Relaxed structures from a DFT study of Bi on N's site at the intrinsic stacking fault on (111) in BN (F-43m)

They can include metastable forms and reference structures, such as a clean host or a free molecule. Learned potentials proposed many of the starting structures, and made any amorphous part.

A guest at one site (B132BiN131), relaxed in r2SCAN:
264
Lattice="7.6573 -4.4209 0 0 8.8419 0 0 0 22.9619" pbc="T T T"
B 3.831 -2.212 0.005
B 6.383 -2.212 0.009
B 2.553 -0.001 0.004
B 5.107 -0.002 0.005
B 1.276 2.211 0.004
B 3.827 2.209 0.009
B 6.379 2.209 0.005
B 0 4.423 0.005
B 2.552 4.423 0.005
B 5.103 4.419 0.005
B 1.276 6.633 0.009
B 0 8.841 0.004
N 3.829 -2.211 1.561
N 6.382 -2.212 1.563
N 0 0 1.561
N 2.552 0 1.561
N 5.106 -0.001 1.561
N 1.276 2.21 1.561
N 3.827 2.209 1.563
N 6.38 2.21 1.561
N 0 4.421 1.561
N 2.553 4.421 1.561
N 5.104 4.42 1.561
N 1.276 6.633 1.563
B 5.105 -2.948 2.078
B 1.276 -0.737 2.079
B 3.829 -0.737 2.077
B 6.382 -0.737 2.078
B 0 1.473 2.079
B 2.552 1.473 2.079
B 5.104 1.473 2.078
B 1.276 3.684 2.077
B 3.828 3.684 2.078
B 6.381 3.684 2.077
B 0 5.895 2.078
B 2.553 5.895 2.078
N 5.105 -2.948 3.634
N 1.276 -0.737 3.634
N 3.829 -0.737 3.634
N 6.381 -0.737 3.634
N 0 1.473 3.634
N 2.552 1.473 3.634
N 5.105 1.473 3.634
N 1.276 3.684 3.634
N 3.828 3.684 3.634
N 6.381 3.684 3.634
N 0 5.894 3.634
N 2.552 5.894 3.634
B 6.381 -3.684 4.151
B 2.552 -1.474 4.151
B 5.105 -1.474 4.15
B 1.276 0.736 4.151
B 3.828 0.736 4.151
B 6.381 0.736 4.151
B 0 2.947 4.151
B 2.552 2.947 4.151
B 5.105 2.947 4.15
B 1.276 5.157 4.15
B 3.829 5.157 4.151
B 0 7.368 4.151
N 6.381 -3.684 5.707
N 2.552 -1.474 5.707
N 5.104 -1.474 5.706
N 1.276 0.736 5.707
N 3.829 0.737 5.707
N 6.381 0.736 5.706
N 0 2.947 5.707
N 2.553 2.947 5.707
N 5.105 2.947 5.706
N 1.276 5.157 5.706
N 3.829 5.157 5.706
N 0 7.368 5.707
B 3.828 -2.211 6.223
B 6.38 -2.21 6.223
B 0 0 6.224
B 2.552 0 6.224
B 5.105 0 6.223
B 1.276 2.21 6.224
B 3.829 2.21 6.223
B 6.381 2.21 6.223
B 0 4.42 6.223
B 2.553 4.42 6.223
B 5.105 4.421 6.223
B 1.276 6.63 6.223
N 6.38 -2.21 7.78
N 2.553 -0.001 7.78
N 5.105 0 7.779
N 1.276 2.211 7.78
N 3.83 2.211 7.78
N 6.382 2.21 7.779
N -0.001 4.42 7.779
N 2.553 4.42 7.779
N 5.105 4.421 7.779
N 1.276 6.629 7.78
N 3.828 6.631 7.779
N -0.001 8.841 7.78
B 5.103 -2.947 8.296
B 7.656 -2.947 8.296
B 3.83 -0.738 8.295
B 6.379 -0.736 8.296
B 2.554 1.474 8.296
B 5.106 1.474 8.296
B 1.276 3.685 8.295
B 3.83 3.685 8.296
B 6.38 3.683 8.295
B 0 5.892 8.296
B 2.552 5.892 8.296
B 1.276 8.103 8.296
N 7.654 -2.946 9.849
N 3.832 -0.739 9.85
N 2.556 1.475 9.849
N 1.276 3.687 9.85
N 6.378 3.682 9.85
N 1.276 8.101 9.849
N 6.379 -0.735 9.853
N 5.108 1.474 9.853
N 3.831 3.686 9.853
N -0.001 5.891 9.853
N 2.553 5.891 9.853
N 5.102 5.895 9.853
B 5.105 -1.474 10.378
B 7.656 -1.466 10.369
B 1.276 0.736 10.366
B 3.836 0.733 10.369
B 6.381 0.736 10.379
B 5.104 2.947 10.378
B 7.651 2.942 10.369
B 2.553 2.955 10.369
B 1.276 5.158 10.378
B 3.829 5.157 10.379
B 6.374 5.154 10.369
B 2.559 7.363 10.369
N 7.653 -1.459 11.933
N 1.276 0.736 11.921
N 3.844 0.733 11.933
N 7.646 2.935 11.933
N 2.557 2.962 11.933
N 6.366 5.154 11.933
N 2.563 7.356 11.933
N 5.105 -1.474 11.955
N 6.381 0.736 11.955
N 5.105 2.947 11.955
N 1.276 5.157 11.955
N 3.829 5.157 11.955
B 7.62 -2.926 12.427
B 2.59 1.495 12.427
B 1.276 8.061 12.427
B 3.83 -0.738 12.477
B 6.378 -0.732 12.481
B 5.111 1.474 12.481
B 7.655 1.468 12.481
B 1.276 3.686 12.477
B 3.832 3.689 12.481
B 6.379 3.683 12.477
B 2.555 5.889 12.481
B 5.099 5.895 12.481
N 7.607 -2.919 13.96
N 2.602 1.502 13.96
N 1.276 8.047 13.96
N 3.833 -0.74 14.063
N 6.377 -0.73 14.062
N 5.113 1.473 14.062
N 7.653 1.466 14.062
N 1.276 3.689 14.063
N 3.832 3.691 14.062
N 6.376 3.681 14.063
N 2.557 5.887 14.062
N 5.097 5.894 14.062
B 1.276 0.736 14.208
B 5.11 -1.477 14.597
B 7.651 -1.452 14.581
B 3.851 0.731 14.581
B 6.381 0.736 14.596
B 5.099 2.944 14.597
B 7.641 2.93 14.581
B 2.559 2.969 14.581
B 1.276 5.164 14.597
B 3.829 5.157 14.596
B 6.358 5.152 14.581
B 2.569 7.351 14.581
N 5.117 -1.481 16.17
N 7.614 -1.37 16.179
Bi 1.276 0.736 16.174
N 3.941 0.722 16.179
N 6.381 0.736 16.172
N 5.092 2.94 16.17
N 7.589 2.857 16.179
N 2.596 3.051 16.179
N 6.269 5.143 16.179
N 1.276 5.172 16.17
N 3.829 5.157 16.172
N 2.621 7.278 16.179
B 6.368 -2.203 16.706
B 5.16 -0.007 16.697
B 7.636 0.051 16.697
B 3.842 2.218 16.706
B 6.348 2.166 16.697
B 5.05 4.414 16.697
B 2.574 4.471 16.697
B 1.276 6.616 16.706
B 3.862 6.587 16.697
B 2.875 -0.187 16.84
B 1.276 2.582 16.84
B 7.335 4.234 16.84
N 6.383 -2.212 18.274
N 5.124 -0.009 18.285
N 7.656 0.02 18.285
N 3.827 2.209 18.274
N 6.364 2.198 18.285
N 2.554 4.441 18.285
N 5.086 4.412 18.285
N 1.276 6.633 18.274
N 3.846 6.619 18.285
N 2.623 -0.041 18.367
N 1.276 2.292 18.367
N 7.586 4.38 18.367
B 7.642 -2.939 18.823
B 6.39 -0.733 18.803
B 2.568 1.482 18.823
B 5.104 1.463 18.803
B 7.649 1.479 18.803
B 3.82 3.688 18.803
B 2.561 5.9 18.803
B 5.106 5.884 18.803
B 1.276 8.087 18.823
B 3.866 -0.759 18.856
B 1.276 3.727 18.856
B 6.344 3.662 18.856
N 7.654 -2.946 20.376
N 3.852 -0.751 20.398
N 6.387 -0.739 20.369
N 2.556 1.475 20.376
N 5.1 1.468 20.369
N 7.655 1.479 20.369
N 1.276 3.711 20.398
N 3.822 3.682 20.369
N 6.358 3.67 20.398
N 2.554 5.9 20.369
N 5.109 5.889 20.369
N 1.276 8.101 20.376
B 2.559 -1.476 20.896
B 5.117 -1.481 20.9
B 1.276 0.736 20.888
B 3.834 0.732 20.896
B 6.381 0.736 20.885
B 5.093 2.94 20.9
B 7.651 2.944 20.896
B 0.001 2.954 20.896
B 2.551 2.954 20.896
B 1.276 5.171 20.9
B 3.829 5.157 20.885
B 6.376 5.153 20.896
N 1.276 0.736 22.447
N 6.381 0.736 22.446
N 3.829 5.157 22.446
N 2.554 -1.474 22.451
N 5.112 -1.478 22.454
N 3.83 0.736 22.451
N 0 2.948 22.451
N 2.552 2.948 22.451
N 5.098 2.943 22.454
N 7.656 2.947 22.451
N 1.276 5.166 22.454
N 6.38 5.156 22.451

A guest at one site (B132BiN131), relaxed in r2SCAN:
264
Lattice="7.6573 -4.4209 0 0 8.8419 0 0 0 22.9619" pbc="T T T"
B 2.874 -0.185 0.128
B 1.276 2.582 0.128
B 7.335 4.236 0.128
N 6.383 -2.211 1.565
N 5.123 -0.008 1.575
N 7.655 0.021 1.575
N 3.827 2.21 1.565
N 6.364 2.199 1.575
N 2.554 4.442 1.575
N 5.086 4.413 1.575
N 1.276 6.634 1.565
N 3.845 6.62 1.575
N 2.622 -0.04 1.655
N 1.276 2.291 1.655
N 7.587 4.381 1.655
B 7.642 -2.938 2.112
B 3.865 -0.758 2.145
B 6.39 -0.732 2.094
B 2.567 1.483 2.112
B 5.104 1.464 2.094
B 7.649 1.479 2.094
B 1.276 3.727 2.145
B 3.82 3.689 2.094
B 6.344 3.663 2.145
B 2.561 5.9 2.094
B 5.105 5.885 2.094
B 1.276 8.088 2.112
N 7.654 -2.945 3.666
N 3.851 -0.75 3.688
N 6.387 -0.738 3.659
N 2.556 1.476 3.666
N 5.1 1.469 3.659
N 7.655 1.48 3.659
N 1.276 3.711 3.688
N 3.822 3.683 3.659
N 6.358 3.671 3.688
N 2.554 5.901 3.659
N 5.109 5.89 3.659
N 1.276 8.102 3.666
B 2.559 -1.476 4.186
B 5.116 -1.48 4.19
B 1.276 0.737 4.178
B 3.834 0.733 4.186
B 6.381 0.737 4.176
B 5.093 2.941 4.19
B 7.651 2.945 4.186
B 0.001 2.954 4.186
B 2.551 2.954 4.186
B 1.276 5.171 4.19
B 3.829 5.158 4.176
B 6.376 5.154 4.186
N 2.553 -1.474 5.741
N 5.112 -1.477 5.744
N 1.276 0.737 5.737
N 3.829 0.736 5.741
N 6.381 0.737 5.736
N 0 2.949 5.741
N 2.552 2.949 5.741
N 5.098 2.944 5.744
N 7.656 2.947 5.741
N 1.276 5.166 5.744
N 3.829 5.158 5.736
N 6.38 5.157 5.741
B 3.831 -2.211 6.257
B 6.383 -2.211 6.261
B 0 0 6.256
B 2.553 0 6.256
B 5.107 -0.001 6.257
B 1.276 2.211 6.256
B 3.826 2.21 6.261
B 6.379 2.21 6.257
B 0 4.424 6.257
B 2.552 4.424 6.257
B 5.103 4.42 6.257
B 1.276 6.634 6.261
N 3.829 -2.211 7.813
N 6.382 -2.211 7.815
N 0 0 7.813
N 2.552 0 7.813
N 5.106 0 7.813
N 1.276 2.211 7.813
N 3.827 2.21 7.815
N 6.38 2.21 7.813
N 0 4.422 7.813
N 2.552 4.422 7.813
N 5.104 4.421 7.813
N 1.276 6.633 7.815
B 5.105 -2.947 8.33
B 1.276 -0.736 8.331
B 3.829 -0.737 8.329
B 6.381 -0.737 8.33
B 0 1.474 8.331
B 2.552 1.474 8.331
B 5.104 1.474 8.33
B 1.276 3.685 8.329
B 3.828 3.684 8.33
B 6.381 3.684 8.329
B 0 5.895 8.33
B 2.553 5.895 8.33
N 5.105 -2.947 9.886
N 1.276 -0.736 9.886
N 3.829 -0.737 9.885
N 6.381 -0.736 9.886
N 0 1.474 9.886
N 2.552 1.474 9.886
N 5.105 1.474 9.886
N 1.276 3.684 9.885
N 3.828 3.684 9.886
N 6.381 3.684 9.885
N 0 5.895 9.886
N 2.552 5.895 9.886
B 6.381 -3.684 10.407
B 2.552 -1.473 10.407
B 5.105 -1.473 10.407
B 1.276 0.737 10.408
B 3.829 0.737 10.407
B 6.381 0.737 10.407
B 0 2.948 10.407
B 2.552 2.948 10.407
B 5.105 2.948 10.407
B 1.276 5.158 10.407
B 3.829 5.158 10.407
B 0 7.369 10.407
N 6.381 -3.684 11.975
N 2.552 -1.474 11.975
N 5.105 -1.473 11.975
N 1.276 0.737 11.976
N 3.829 0.737 11.975
N 6.381 0.737 11.975
N 0 2.948 11.975
N 2.553 2.948 11.975
N 5.105 2.948 11.975
N 1.276 5.158 11.975
N 3.829 5.158 11.975
N 0 7.368 11.975
B 5.104 -2.947 12.5
B 1.276 -0.737 12.5
B 3.828 -0.736 12.499
B 6.38 -0.736 12.5
B 0 1.474 12.5
B 2.553 1.474 12.5
B 5.105 1.474 12.5
B 1.276 3.684 12.499
B 3.829 3.685 12.5
B 6.382 3.685 12.499
B 0 5.894 12.5
B 2.552 5.894 12.5
N 5.103 -2.946 14.068
N 1.276 -0.737 14.068
N 3.827 -0.736 14.066
N 6.38 -0.736 14.068
N -0.001 1.474 14.068
N 2.553 1.474 14.068
N 5.106 1.475 14.068
N 1.276 3.683 14.066
N 3.83 3.685 14.068
N 6.382 3.685 14.066
N 0 5.893 14.068
N 2.552 5.893 14.068
B 6.38 -3.683 14.587
B 5.101 -1.471 14.586
B 7.656 -1.473 14.587
B 1.276 0.737 14.588
B 3.83 0.738 14.587
B 6.381 0.737 14.59
B 2.554 2.948 14.587
B 5.109 2.95 14.586
B 1.276 5.154 14.586
B 3.829 5.158 14.59
B 0 7.367 14.587
B 2.552 7.367 14.587
N 6.378 -3.682 16.141
N 5.098 -1.469 16.14
N 7.654 -1.472 16.141
N 1.276 0.737 16.142
N 3.832 0.739 16.141
N 6.381 0.737 16.149
N 2.556 2.949 16.141
N 5.112 2.952 16.14
N 1.276 5.15 16.14
N 3.829 5.158 16.149
N 0 7.365 16.141
N 2.552 7.365 16.141
B 6.369 -2.203 16.651
B 2.556 -0.002 16.656
B 5.103 0.003 16.664
B 7.656 -0.003 16.664
B 1.276 2.215 16.656
B 3.84 2.217 16.651
B 6.384 2.211 16.664
B 2.553 4.418 16.664
B 5.107 4.424 16.664
B 7.654 4.419 16.656
B 1.276 6.618 16.651
B 3.826 6.632 16.664
N 6.359 -2.197 18.197
N 2.56 -0.004 18.206
N 5.103 0.004 18.229
N 7.655 -0.003 18.229
N 1.276 2.22 18.206
N 3.851 2.224 18.197
N 6.385 2.21 18.229
N 2.555 4.418 18.229
N 5.107 4.425 18.229
N 7.649 4.417 18.206
N 1.276 6.606 18.197
N 3.824 6.631 18.229
B 5.098 -2.943 18.744
B 7.621 -2.926 18.695
B 3.828 -0.736 18.746
B 6.374 -0.733 18.744
B 2.588 1.495 18.695
B 5.112 1.478 18.744
B 1.276 3.684 18.746
B 3.836 3.688 18.744
B 6.381 3.685 18.746
B 0 5.887 18.744
B 2.552 5.887 18.744
B 1.276 8.064 18.695
N 7.606 -2.918 20.214
N 2.603 1.503 20.214
N 1.276 8.046 20.214
N 3.832 -0.738 20.321
N 6.375 -0.731 20.316
N 5.113 1.477 20.316
N 7.655 1.466 20.316
N 1.276 3.688 20.321
N 3.835 3.69 20.316
N 6.378 3.683 20.321
N 2.554 5.886 20.316
N 5.097 5.897 20.316
B 1.276 0.737 20.45
B 7.649 -1.451 20.832
B 3.852 0.733 20.832
B 6.381 0.737 20.845
B 7.642 2.929 20.832
B 2.561 2.97 20.832
B 3.829 5.158 20.845
B 6.357 5.154 20.832
B 2.568 7.35 20.832
B 5.109 -1.476 20.85
B 5.101 2.945 20.85
B 1.276 5.162 20.85
N 5.117 -1.48 22.423
N 7.612 -1.37 22.432
Bi 1.276 0.737 22.419
N 3.941 0.724 22.432
N 6.381 0.737 22.424
N 5.093 2.941 22.423
N 7.59 2.857 22.432
N 2.597 3.051 22.432
N 6.269 5.145 22.432
N 1.276 5.172 22.423
N 3.828 5.158 22.424
N 2.62 7.278 22.432
B 5.16 -0.006 22.949
B 7.635 0.051 22.949
B 6.348 2.166 22.949
B 5.049 4.415 22.949
B 2.574 4.472 22.949
B 3.862 6.587 22.949
B 6.367 -2.202 22.959
B 3.843 2.219 22.959
B 1.276 6.615 22.959

A guest at one site (B132BiN131), relaxed in r2SCAN:
264
Lattice="7.6573 -4.4209 0 0 8.8419 0 0 0 22.9619" pbc="T T T"
N 3.841 -2.218 1.545
Bi 0.001 0 1.541
N 5.106 0 1.546
N 3.817 2.203 1.545
N 0.001 4.434 1.545
N 2.553 4.421 1.546
N 6.337 -2.107 1.554
N 2.665 -0.013 1.554
N 6.314 2.12 1.554
N 1.322 2.314 1.554
N 4.993 4.407 1.554
N 1.344 6.54 1.554
B 5.091 -2.939 2.081
B 3.885 -0.744 2.071
B 6.36 -0.686 2.071
B 5.072 1.429 2.071
B 2.567 1.482 2.081
B 1.299 3.735 2.071
B 3.774 3.677 2.071
B 2.586 5.85 2.071
B 0.001 5.878 2.081
B 1.599 -0.923 2.212
B 0.001 1.845 2.212
B 6.06 3.498 2.212
N 5.107 -2.949 3.649
N 2.551 1.472 3.649
N 0.001 5.896 3.649
N 1.347 -0.777 3.739
N 3.848 -0.746 3.659
N 6.38 -0.717 3.659
N 5.089 1.461 3.659
N 0.001 1.554 3.739
N 6.312 3.644 3.739
N 1.279 3.704 3.659
N 3.811 3.675 3.659
N 2.57 5.882 3.659
B 6.367 -3.676 4.196
B 2.59 -1.495 4.229
B 5.114 -1.469 4.178
B 1.292 0.745 4.196
B 3.829 0.727 4.178
B 6.373 0.742 4.178
B 5.069 2.926 4.229
B 0.001 2.989 4.229
B 2.544 2.951 4.178
B 3.83 5.148 4.178
B 1.285 5.163 4.178
B 0.001 7.351 4.196
N 6.378 -3.683 5.75
N 5.112 -1.475 5.743
N 1.28 0.738 5.75
N 3.825 0.732 5.743
N 6.38 0.743 5.743
N 2.547 2.946 5.743
N 1.279 5.164 5.743
N 3.834 5.153 5.743
N 0.001 7.364 5.75
N 2.576 -1.487 5.772
N 5.083 2.934 5.772
N 0.001 2.973 5.772
B 3.841 -2.217 6.274
B 6.383 -2.204 6.27
B 0.001 0 6.262
B 2.558 -0.005 6.27
B 5.106 0 6.26
B 1.276 2.217 6.27
B 3.818 2.204 6.274
B 6.376 2.208 6.27
B 0.001 4.434 6.274
B 2.553 4.421 6.26
B 5.1 4.416 6.27
B 1.283 6.629 6.27
N 3.836 -2.215 7.828
N 6.382 -2.21 7.825
N 0.001 0 7.821
N 2.554 -0.001 7.825
N 5.106 0 7.82
N 1.277 2.211 7.825
N 3.822 2.206 7.828
N 6.381 2.21 7.825
N 0.001 4.429 7.828
N 2.553 4.421 7.82
N 5.105 4.42 7.825
N 1.278 6.631 7.825
B 5.108 -2.949 8.344
B 1.277 -0.737 8.34
B 3.831 -0.738 8.341
B 6.382 -0.735 8.341
B 0.001 1.474 8.34
B 2.551 1.472 8.344
B 5.103 1.472 8.341
B 1.277 3.686 8.341
B 3.827 3.683 8.341
B 6.381 3.684 8.34
B 0.001 5.897 8.344
B 2.555 5.893 8.341
N 5.107 -2.948 9.899
N 1.277 -0.737 9.896
N 3.83 -0.737 9.896
N 6.382 -0.736 9.896
N 0.001 1.473 9.896
N 2.552 1.473 9.899
N 5.105 1.473 9.896
N 1.277 3.685 9.896
N 3.829 3.684 9.896
N 6.382 3.684 9.896
N 0.001 5.896 9.899
N 2.554 5.894 9.896
B 6.382 -3.685 10.419
B 2.553 -1.474 10.418
B 5.106 -1.474 10.419
B 1.277 0.736 10.419
B 3.829 0.736 10.419
B 6.382 0.737 10.419
B 0.001 2.947 10.418
B 2.553 2.947 10.419
B 5.105 2.947 10.418
B 1.277 5.158 10.419
B 3.83 5.157 10.419
B 0.001 7.368 10.419
N 6.382 -3.685 11.987
N 2.553 -1.474 11.986
N 5.106 -1.474 11.986
N 1.277 0.736 11.987
N 3.829 0.736 11.986
N 6.382 0.737 11.986
N 0.001 2.947 11.986
N 2.553 2.947 11.986
N 5.106 2.947 11.986
N 1.277 5.157 11.986
N 3.829 5.157 11.986
N 0.001 7.368 11.987
B 5.106 -2.948 12.511
B 1.277 -0.737 12.511
B 3.829 -0.737 12.511
B 6.382 -0.737 12.511
B 0.001 1.473 12.511
B 2.553 1.473 12.511
B 5.106 1.473 12.511
B 1.277 3.684 12.511
B 3.829 3.684 12.511
B 6.382 3.684 12.511
B 0.001 5.894 12.511
B 2.553 5.894 12.511
N 5.105 -2.947 14.079
N 1.277 -0.737 14.078
N 3.829 -0.737 14.078
N 6.382 -0.737 14.078
N 0.001 1.473 14.078
N 2.553 1.474 14.079
N 5.106 1.473 14.078
N 1.277 3.684 14.078
N 3.83 3.684 14.078
N 6.382 3.684 14.078
N 0.001 5.894 14.079
N 2.553 5.894 14.078
B 6.382 -3.684 14.599
B 2.552 -1.474 14.598
B 5.105 -1.474 14.599
B 1.277 0.737 14.599
B 3.83 0.737 14.599
B 6.382 0.736 14.599
B 0.001 2.946 14.598
B 2.554 2.947 14.599
B 5.106 2.947 14.598
B 1.277 5.157 14.599
B 3.829 5.158 14.599
B 0.001 7.368 14.599
N 6.381 -3.684 16.153
N 2.552 -1.473 16.151
N 5.104 -1.473 16.154
N 1.277 0.737 16.153
N 3.831 0.737 16.154
N 6.382 0.735 16.154
N 0.001 2.946 16.151
N 2.554 2.948 16.154
N 5.107 2.948 16.151
N 1.277 5.156 16.154
N 3.828 5.158 16.154
N 0.001 7.367 16.153
B 3.826 -2.209 16.669
B 6.381 -2.21 16.67
B 0.001 0 16.671
B 2.554 0 16.67
B 5.106 0 16.673
B 1.278 2.211 16.67
B 3.833 2.212 16.669
B 6.382 2.209 16.67
B 0.001 4.416 16.669
B 2.553 4.421 16.673
B 5.104 4.421 16.67
B 1.277 6.63 16.67
N 3.822 -2.207 18.224
N 6.378 -2.209 18.225
N 0.001 0 18.226
N 2.556 0.002 18.225
N 5.106 0 18.233
N 1.28 2.212 18.225
N 3.836 2.214 18.224
N 6.382 2.207 18.225
N 0.001 4.413 18.224
N 2.553 4.421 18.233
N 5.103 4.423 18.225
N 1.277 6.627 18.225
B 5.094 -2.941 18.735
B 1.28 -0.739 18.74
B 3.827 -0.735 18.748
B 6.381 -0.74 18.748
B 0.001 1.477 18.74
B 2.565 1.48 18.735
B 5.109 1.474 18.748
B 1.278 3.681 18.748
B 3.831 3.686 18.748
B 6.378 3.682 18.74
B 0.001 5.881 18.735
B 2.55 5.895 18.748
N 5.083 -2.935 20.281
N 1.285 -0.742 20.29
N 3.828 -0.733 20.313
N 6.379 -0.741 20.313
N 0.001 1.483 20.29
N 2.576 1.486 20.281
N 5.11 1.473 20.313
N 1.279 3.68 20.313
N 3.831 3.688 20.313
N 6.374 3.679 20.29
N 0.001 5.868 20.281
N 2.549 5.894 20.313
B 6.346 -3.664 20.779
B 2.553 -1.474 20.83
B 5.098 -1.47 20.828
B 3.836 0.741 20.828
B 6.382 0.728 20.828
B 1.313 0.757 20.779
B 0.001 2.946 20.83
B 5.106 2.947 20.83
B 2.56 2.951 20.828
B 1.276 5.149 20.828
B 3.823 5.162 20.828
B 0.001 7.326 20.779
N 6.331 -3.655 22.298
N 1.328 0.766 22.298
N 0.001 7.309 22.298
N 2.556 -1.476 22.405
N 5.099 -1.468 22.4
N 3.838 0.739 22.4
N 6.38 0.728 22.4
N 5.102 2.945 22.405
N 0.001 2.951 22.405
N 2.56 2.953 22.4
N 1.279 5.149 22.4
N 3.821 5.16 22.4
B 0.001 0 22.533
B 3.833 -2.213 22.934
B 6.374 -2.188 22.916
B 2.577 -0.004 22.916
B 5.106 0 22.929
B 1.285 2.233 22.916
B 3.826 2.208 22.934
B 6.366 2.192 22.916
B 0.001 4.425 22.934
B 2.553 4.421 22.929
B 5.082 4.416 22.916
B 1.292 6.613 22.916
